Relaxed point defects in NHf2In2 (R-3m)

Each is one defect in a periodic cell, named by the atoms that it adds and removes. Nearby atoms may have rearranged, and its site needn't be the most stable one. Unless it was free, the lattice is the bulk crystal's, which may come from another functional.

One interstitial He atom (HeHf42In42N21), relaxed in r2SCAN with the lattice free:
106
Lattice="8.1315 2.815 0.1682 1.6304 8.4514 -0.087 -18.6613 3.3071 29.9398" pbc="T T T"
N 0.009 0.01 0.004
N 1.636 2.826 0.004
N 3.263 5.643 0.002
N 4.89 8.46 0.002
N 4.888 2.826 0.088
N 6.515 5.642 0.087
N 8.143 8.459 0.086
Hf -0.023 1.906 1.214
Hf 1.604 4.723 1.214
Hf 3.231 7.539 1.213
Hf 3.228 1.905 1.299
Hf 4.856 4.722 1.298
Hf 6.484 7.539 1.297
Hf 8.111 10.356 1.296
In -1.712 1.008 3.621
In -0.085 3.825 3.62
In 1.54 6.642 3.619
In 3.17 9.457 3.62
In 3.167 3.823 3.705
In 4.792 6.639 3.703
In 6.422 9.458 3.703
Hf -3.401 1.983 5.996
Hf -1.773 4.8 5.994
Hf -0.146 7.617 5.994
Hf -0.15 1.983 6.08
Hf 1.479 4.8 6.079
Hf 3.105 7.614 6.079
Hf 4.736 10.433 6.079
N -3.429 5.758 7.176
N -1.807 8.574 7.177
N -1.803 2.939 7.263
N 1.445 2.943 7.346
N -0.179 5.758 7.258
N 3.072 5.762 7.347
N 1.446 8.573 7.259
Hf -5.094 1.091 8.448
Hf -3.458 3.899 8.448
Hf -0.214 9.529 8.446
Hf -0.212 3.906 8.537
Hf -1.831 6.712 8.453
Hf 1.408 6.714 8.537
Hf 3.042 9.532 8.518
In -5.159 4.875 10.787
In -3.519 7.686 10.785
In -1.897 10.511 10.829
In -1.907 4.869 10.944
In -0.277 7.703 10.945
In 1.36 10.516 10.87
In 1.357 4.877 11.029
In -6.921 7.593 13.565
In -3.686 7.866 13.642
In -5.068 4.933 13.652
In -6.952 2.133 13.817
In -1.975 10.56 13.767
In -1.903 4.998 13.904
In -0.321 7.641 13.908
In -8.642 6.628 16.248
In -5.286 6.848 16.227
In -6.948 9.206 16.182
In -6.493 4.227 16.272
In -2.417 7.121 16.336
In -3.801 9.87 16.323
In -1.791 12.516 16.333
He -8.56 3.105 16.866
In -10.253 9.718 19.049
In -10.247 4.074 19.112
In -8.601 6.915 19.136
In -6.977 9.713 19.11
In -6.988 4.09 19.196
In -5.358 6.901 19.201
In -3.725 9.699 19.22
Hf -11.926 5.058 21.498
Hf -10.298 7.877 21.5
Hf -8.67 10.693 21.497
Hf -8.675 5.059 21.583
Hf -7.044 7.877 21.582
Hf -5.418 10.693 21.582
Hf -3.792 13.511 21.58
N -11.957 8.836 22.686
N -10.327 11.652 22.684
N -10.331 6.017 22.771
N -8.703 8.835 22.771
N -7.076 11.651 22.766
N -7.081 6.017 22.854
N -5.451 8.835 22.854
Hf -8.734 12.609 23.95
Hf -13.617 4.16 23.953
Hf -11.989 6.976 23.952
Hf -8.736 6.976 24.037
Hf -10.363 9.793 23.952
Hf -7.109 9.794 24.035
Hf -5.483 12.61 24.034
In -15.304 5.136 26.327
In -13.676 7.953 26.326
In -12.049 10.769 26.325
In -12.052 5.135 26.411
In -10.425 7.951 26.41
In -8.798 10.769 26.41
In -7.169 13.585 26.409
Hf -16.994 4.237 28.733
Hf -15.366 7.054 28.732
Hf -13.739 9.871 28.731
Hf -12.111 12.688 28.732
Hf -12.114 7.053 28.817
Hf -10.487 9.869 28.816
Hf -8.86 12.687 28.816
